Relaxed structures: I4/mmm In(001) on Fm-3m BaSe(100)

2 cells of In(001) on 1 of BaSe(100), with [1-10] along [011]; the film is strained by −0.1% and −0.1% in the plane and +0.5% along its normal. The learned potential PET-MAD placed the film on the substrate, for up to three pairs of terminations. DFT then relaxed up to 6 Å on each side of the interface, with the rest of the substrate held and the rest of the film rigid, and the same atoms of each slab alone.

The interface (6 Ba, 10 In and 6 Se atoms), relaxed in r2SCAN+rVV10:
22
Lattice="4.6734 0 0 0 4.6734 0 0 0 43.2" pbc="T T F"
Se 0.002 0.005 6.957
Ba 2.339 2.341 6.98
Ba 0.003 0.005 10.21
Se 2.338 2.343 10.215
Se 0 0 13.53
Ba 2.337 2.337 13.53
Ba 0 0 16.835
Se 2.337 2.337 16.835
Ba 2.337 2.333 20.125
Se 0 4.67 20.14
Se 2.336 2.331 23.368
Ba 4.672 4.667 23.455
In 2.363 2.351 26.401
In 0.032 0.019 27.047
In 2.365 0.028 29.198
In 0.025 2.361 29.197
In 0.002 0.044 31.601
In 2.339 2.381 31.601
In 2.339 0.038 33.945
In 0.002 2.375 33.945
In 0.002 0.042 36.308
In 2.339 2.379 36.308

The slab of Fm-3m BaSe(100) alone (6 Ba and 6 Se atoms), relaxed in r2SCAN+rVV10:
12
Lattice="4.6734 0 0 0 4.6734 0 0 0 30.24" pbc="T T F"
Se 0.002 0.005 6.894
Ba 2.339 2.341 6.916
Ba 0.003 0.005 10.146
Se 2.338 2.343 10.151
Se 0 0 13.466
Ba 2.337 2.337 13.466
Ba 0 0 16.771
Se 2.337 2.337 16.771
Ba 2.335 2.332 20.091
Se 4.672 4.67 20.088
Se 2.338 2.331 23.347
Ba 0.002 4.664 23.324

The strained slab of I4/mmm In(001) alone (10 In atoms), relaxed in r2SCAN+rVV10:
10
Lattice="4.6734 0 0 0 4.6734 0 0 0 23.04" pbc="T T F"
In 0.007 0.044 6.747
In 2.344 2.38 6.747
In 2.344 0.043 9.144
In 0.007 2.379 9.144
In 0.009 0.042 11.52
In 2.345 2.379 11.52
In 2.345 0.036 13.865
In 0.008 2.373 13.865
In 0.009 0.04 16.228
In 2.345 2.377 16.228
